Relaxed structures: Ge0.875Sn0.125/Si0.875Sn0.125 on Ge(001)

Each layer is strained to the substrate's lattice, and an alloy is one quasirandom cell.

A superlattice of the two layers (Ge43Si43Sn10), relaxed in r2SCAN:
96
Lattice="7.9903 0 0 0 7.9903 0 0 0 34.0653" pbc="T T T"
Ge 7.965 4.02 0.656
Ge 7.973 7.967 0.684
Ge 4.017 4.123 0.781
Ge 4.011 7.866 0.81
Ge 1.96 4.041 2.103
Ge 6.029 4.035 2.185
Ge 1.961 7.943 2.156
Ge 6.03 7.947 2.198
Ge 1.918 2.024 3.467
Ge 6.076 1.998 3.562
Ge 1.974 5.962 3.625
Ge 6.016 5.987 3.684
Ge 0.051 2.02 5.026
Sn 3.951 2.014 5.044
Ge 0.025 5.971 5.088
Ge 3.97 5.962 5.09
Ge 0.104 0.005 6.439
Ge 0.027 3.992 6.531
Ge 3.871 7.911 6.545
Ge 3.977 4.055 6.636
Sn 6.017 0.054 7.96
Ge 6.03 3.963 7.977
Ge 1.953 7.955 8.044
Ge 1.968 4.022 8.057
Ge 1.919 1.993 9.438
Ge 6.086 2.094 9.513
Sn 5.993 5.921 9.648
Ge 1.973 5.989 9.558
Ge 0.029 2.02 11.004
Sn 3.98 2.014 11.01
Ge 0.105 5.979 11.108
Ge 3.873 5.974 11.127
Ge 0.026 0.007 12.468
Ge 0.049 3.993 12.507
Ge 3.948 4.049 12.612
Ge 3.971 7.932 12.573
Ge 6.024 4.021 13.934
Ge 6.024 7.959 13.921
Ge 1.966 3.997 14.027
Ge 1.966 7.987 13.981
Ge 6.081 1.989 15.314
Ge 1.909 1.984 15.398
Ge 1.983 6.003 15.445
Ge 6.008 5.996 15.403
Sn 4.021 1.985 16.879
Ge 7.966 1.985 16.88
Ge 4.013 5.999 16.872
Ge 7.974 5.998 16.851
Si 7.969 4.025 18.224
Si 4.02 4.087 18.331
Si 7.977 7.951 18.251
Si 4.012 7.89 18.358
Si 1.968 4.034 19.545
Si 6.029 4.028 19.637
Si 1.967 7.938 19.601
Si 6.029 7.946 19.648
Si 1.885 2.019 20.795
Si 6.114 1.993 20.91
Si 1.983 5.953 20.97
Si 6.012 5.985 21.036
Si 0.063 2.013 22.283
Sn 3.944 2.01 22.294
Si 0.032 5.967 22.326
Si 3.967 5.957 22.353
Si 0.144 7.982 23.579
Si 0.035 3.997 23.681
Si 3.844 7.88 23.713
Si 3.977 4.077 23.815
Sn 6.029 0.071 25.018
Si 6.039 3.937 25.023
Si 1.965 4.026 25.126
Si 1.95 7.952 25.117
Si 1.888 1.998 26.398
Si 6.121 2.127 26.494
Si 1.969 5.987 26.537
Sn 6.001 5.889 26.649
Si 0.037 2.031 27.894
Sn 3.977 2.024 27.899
Si 0.142 5.982 28.013
Si 3.843 5.977 28.029
Si 0.031 0.007 29.258
Si 0.06 4.005 29.304
Si 3.942 4.087 29.431
Si 3.966 7.908 29.383
Si 6.032 4.034 30.628
Si 6.03 7.959 30.613
Si 1.96 0 30.68
Si 1.961 4.003 30.737
Si 6.106 1.995 31.893
Si 1.884 1.988 31.988
Si 6.017 6.002 32.01
Si 1.975 6.008 32.055
Sn 4.021 1.989 33.384
Si 7.964 1.99 33.363
Si 4.01 6.006 33.365
Si 7.975 6.004 33.358
